Relaxed structures: Fm-3m BaF2(110) on I-42d MgSiAs2(001)

4 cells of BaF2(110) on 3 of MgSiAs2(001), with [1-10] along [110]; the film is strained by +1.7% and −4.1% in the plane and +1.0% along its normal. The learned potential PET-MAD placed the film on the substrate, for up to three pairs of terminations. DFT then relaxed up to 6 Å on each side of the interface, with the rest of the substrate held and the rest of the film rigid, and the same atoms of each slab alone.

The interface (54 As, 36 Ba, 72 F, 27 Mg and 27 Si atoms), relaxed in r2SCAN+rVV10:
216
Lattice="5.9008 5.9008 0 -11.8016 5.9008 0 0 0 57.6" pbc="T T F"
As -4.753 3.676 6.642
As 1.147 3.676 6.642
As -4.753 9.577 6.642
Mg -5.557 5.646 8.061
Mg 0.344 5.646 8.061
Mg -5.557 11.547 8.061
Si -3.431 3.303 8.339
Si 2.47 3.303 8.339
Si -3.431 9.204 8.339
As -7.6 4.504 9.404
As -1.699 4.504 9.404
As 4.202 4.504 9.404
As -10.104 7.345 9.5
As -4.203 7.345 9.5
As 1.698 7.345 9.5
Mg -0.064 2.935 10.754
Mg -5.965 8.835 10.754
Mg -0.064 8.835 10.754
Si -8.831 5.905 10.871
Si -2.931 5.905 10.871
Si 2.97 5.905 10.871
As -4.453 4.613 12.128
As 1.448 4.613 12.128
As -4.453 10.514 12.128
As -1.476 1.275 12.186
As -7.376 7.176 12.186
As -1.476 7.176 12.186
Si 0 0 13.487
Mg -2.95 2.95 13.487
Mg 2.95 2.95 13.487
Si -5.901 5.901 13.487
Si 0 5.901 13.487
Mg -2.95 8.851 13.487
As 1.262 1.475 14.821
As -7.163 4.426 14.821
As -1.262 4.426 14.821
As -4.638 7.376 14.821
As 1.262 7.376 14.821
As -7.163 10.326 14.821
Si -5.901 2.95 16.155
Si 0 2.95 16.155
Mg -8.851 5.901 16.155
Mg -2.95 5.901 16.155
Mg 2.95 5.901 16.155
Si -5.901 8.851 16.155
As -1.475 1.688 17.488
As -4.426 4.213 17.488
As 1.475 4.213 17.488
As -7.376 7.589 17.488
As -1.475 7.589 17.488
As -4.426 10.114 17.488
Mg 0 0 18.822
Si -2.95 2.95 18.822
Si 2.95 2.95 18.822
Mg -5.901 5.901 18.822
Mg 0 5.901 18.822
Si -2.95 8.851 18.822
As -7.589 4.426 20.156
As -1.688 4.426 20.156
As 4.213 4.426 20.156
As -10.114 7.376 20.156
As -4.213 7.376 20.156
As 1.688 7.376 20.156
Mg -5.901 2.95 21.49
Mg 0 2.95 21.49
Si -8.851 5.901 21.49
Si -2.95 5.901 21.49
Si 2.95 5.901 21.49
Mg -5.901 8.851 21.49
As -1.475 1.262 22.823
As -4.426 4.638 22.823
As 1.475 4.638 22.823
As -7.376 7.163 22.823
As -1.475 7.163 22.823
As -4.426 10.539 22.823
Si 0 0 24.157
Mg -2.95 2.95 24.157
Mg 2.95 2.95 24.157
Si -5.901 5.901 24.157
Si 0 5.901 24.157
Mg -2.95 8.851 24.157
As 1.262 1.487 25.488
As -7.188 4.437 25.52
As -1.264 4.438 25.53
As 1.323 7.333 25.491
As -4.619 7.37 25.459
As -7.216 10.359 25.483
Si -5.935 8.823 26.726
Si 0.02 8.804 26.747
Si 0.004 2.948 26.864
Mg -8.987 5.845 26.89
Mg -2.964 5.934 26.872
Mg 3.087 6.025 27.007
As -7.404 7.556 28.069
As -4.505 4.205 28.166
As 1.482 4.293 28.171
As -1.398 7.589 28.226
As -4.705 10.143 28.215
As -1.281 1.72 28.429
Si -2.771 9.311 29.035
Si -2.623 3.417 29.286
Si 3.347 3.366 29.259
Mg -6.282 5.635 29.395
Mg -0.333 5.526 29.586
As 4.396 4.868 30.425
As -8.299 4.844 30.717
As -2.223 4.659 31.059
Mg -4.992 10.38 31.62
F -4.333 9.12 32.897
F -5.649 11.488 33.041
Ba 0.171 2.373 33.282
F 0.644 4.878 33.396
Ba -4.207 6.485 33.41
Ba -7.102 3.621 33.497
F -4.644 3.981 33.493
Ba 3.132 5.155 33.452
F -6.727 6.163 33.495
F -9.108 8.54 33.483
F -2.234 1.698 33.588
F -1.756 7.09 33.563
F -0.816 3.295 35.54
F -8.3 4.685 35.522
Ba -0.534 5.89 35.54
F -10.591 7.016 35.488
Ba -7.925 7.356 35.452
F -5.242 7.729 35.518
F -7.519 10.003 35.529
Ba -4.966 10.325 35.535
Ba -3.444 2.905 35.551
F -3.162 5.522 35.591
F 2.075 6.198 35.629
F -0.16 8.486 35.655
Ba 0.22 2.194 37.737
F -6.849 6.285 37.721
F -8.969 8.423 37.726
F -3.897 9.254 37.736
F -6.015 11.367 37.733
F -2.378 1.844 37.777
Ba -7.167 3.67 37.782
F -4.556 4.015 37.782
F 0.547 4.798 37.778
Ba 3.158 5.137 37.776
Ba -4.23 6.622 37.756
F -1.626 6.964 37.774
Ba -3.481 2.93 39.961
F -0.875 3.277 39.961
F -8.251 4.752 39.961
F -3.136 5.536 39.96
Ba -0.531 5.881 39.961
F 2.076 6.227 39.961
F -10.512 7.011 39.96
Ba -7.907 7.356 39.961
F -5.3 7.702 39.961
F -0.186 8.486 39.96
F -7.562 9.962 39.96
Ba -4.956 10.306 39.961
F -2.399 1.848 42.158
Ba 0.207 2.193 42.159
Ba -7.169 3.668 42.159
F -4.563 4.014 42.158
F 0.552 4.798 42.158
Ba 3.157 5.143 42.159
F -6.824 6.274 42.158
Ba -4.219 6.619 42.159
F -1.612 6.965 42.158
F -8.988 8.44 42.158
F -3.874 9.224 42.158
F -6.038 11.39 42.158
Ba -3.481 2.93 44.356
F -0.875 3.277 44.356
F -8.251 4.752 44.356
F -3.136 5.536 44.356
Ba -0.531 5.881 44.356
F 2.076 6.227 44.356
F -10.512 7.011 44.356
Ba -7.907 7.356 44.356
F -5.3 7.702 44.356
F -0.186 8.486 44.356
F -7.562 9.962 44.356
Ba -4.956 10.306 44.356
Ba 0.206 2.192 46.541
Ba -7.17 3.667 46.541
Ba 3.156 5.142 46.541
Ba -4.22 6.617 46.541
F -2.406 1.858 46.576
F -4.552 4.002 46.576
F 0.544 4.808 46.576
F -6.832 6.283 46.576
F -1.601 6.952 46.576
F -8.977 8.428 46.576
F -3.882 9.234 46.576
F -6.027 11.378 46.576
F -3.147 5.548 48.75
F -10.523 7.023 48.75
F -0.197 8.498 48.75
F -7.573 9.974 48.75
Ba -3.483 2.929 48.84
F -0.863 3.263 48.75
F -8.239 4.738 48.75
Ba -0.532 5.879 48.84
F 2.087 6.213 48.75
Ba -7.908 7.354 48.84
F -5.289 7.689 48.75
Ba -4.958 10.305 48.84
Ba 0.208 2.191 50.835
Ba -7.168 3.666 50.835
Ba 3.159 5.141 50.835
Ba -4.218 6.617 50.835
F -2.319 1.771 50.936
F -4.64 4.091 50.937
F 0.632 4.721 50.936
F -6.744 6.197 50.936
F -1.69 7.042 50.937
F -9.066 8.517 50.937
F -3.794 9.147 50.936
F -6.115 11.467 50.937

The strained slab of Fm-3m BaF2(110) alone (36 Ba and 72 F atoms), relaxed in r2SCAN+rVV10:
108
Lattice="5.9008 5.9008 0 -11.8016 5.9008 0 0 0 30.72" pbc="T T F"
F -2.33 1.778 6.579
F -4.648 4.094 6.579
F 0.627 4.727 6.584
F -6.751 6.2 6.581
F -1.695 7.043 6.58
F -9.074 8.52 6.58
F -3.802 9.15 6.581
F -6.126 11.468 6.584
Ba 0.2 2.193 6.684
Ba -7.177 3.669 6.684
Ba 3.15 5.145 6.684
Ba -4.224 6.619 6.684
Ba -3.489 2.932 8.679
Ba -0.538 5.883 8.678
Ba -7.916 7.358 8.678
Ba -4.965 10.307 8.678
F -0.871 3.267 8.77
F -8.248 4.742 8.77
F -3.153 5.55 8.77
F 2.08 6.219 8.77
F -10.531 7.024 8.77
F -5.297 7.692 8.769
F -0.203 8.502 8.77
F -7.579 9.977 8.77
F -2.414 1.863 10.947
F -4.559 4.006 10.947
F 0.537 4.812 10.947
F -6.84 6.288 10.947
F -1.609 6.956 10.947
F -8.984 8.431 10.947
F -3.89 9.238 10.946
F -6.034 11.382 10.947
Ba 0.198 2.195 10.981
Ba -7.177 3.671 10.98
Ba 3.149 5.144 10.981
Ba -4.227 6.621 10.98
Ba -3.487 2.934 13.165
F -0.881 3.28 13.165
F -8.257 4.755 13.165
F -3.142 5.539 13.165
Ba -0.537 5.884 13.165
F 2.07 6.23 13.165
F -10.518 7.014 13.165
Ba -7.913 7.359 13.165
F -5.306 7.705 13.165
F -0.192 8.49 13.165
F -7.568 9.965 13.165
Ba -4.962 10.31 13.165
F -2.405 1.851 15.363
Ba 0.201 2.196 15.363
Ba -7.175 3.671 15.363
F -4.569 4.017 15.363
F 0.546 4.802 15.363
Ba 3.151 5.146 15.363
F -6.83 6.277 15.363
Ba -4.225 6.622 15.363
F -1.618 6.968 15.363
F -8.994 8.443 15.363
F -3.88 9.227 15.363
F -6.044 11.393 15.363
Ba -3.487 2.934 17.561
F -0.881 3.28 17.561
F -8.257 4.755 17.561
F -3.142 5.539 17.561
Ba -0.537 5.884 17.561
F 2.07 6.23 17.561
F -10.518 7.014 17.561
Ba -7.913 7.359 17.561
F -5.306 7.705 17.561
F -0.192 8.49 17.561
F -7.568 9.965 17.561
Ba -4.962 10.31 17.561
Ba 0.2 2.195 19.746
Ba -7.176 3.67 19.746
Ba 3.15 5.145 19.746
Ba -4.226 6.62 19.746
F -2.413 1.861 19.78
F -4.558 4.005 19.781
F 0.538 4.811 19.78
F -6.838 6.286 19.78
F -1.607 6.955 19.781
F -8.983 8.431 19.781
F -3.888 9.237 19.78
F -6.033 11.381 19.781
Ba -3.489 2.932 22.045
F -0.869 3.266 21.955
F -8.245 4.741 21.955
F -3.153 5.551 21.954
Ba -0.538 5.882 22.045
F 2.081 6.216 21.955
F -10.529 7.026 21.954
Ba -7.914 7.357 22.045
F -5.295 7.692 21.955
F -0.203 8.502 21.954
F -7.579 9.977 21.954
Ba -4.964 10.308 22.045
Ba 0.202 2.194 24.039
Ba -7.174 3.669 24.039
Ba 3.152 5.144 24.039
Ba -4.224 6.62 24.039
F -2.325 1.774 24.141
F -4.646 4.095 24.141
F 0.625 4.724 24.141
F -6.75 6.2 24.141
F -1.696 7.045 24.141
F -9.072 8.52 24.141
F -3.8 9.15 24.141
F -6.121 11.47 24.141
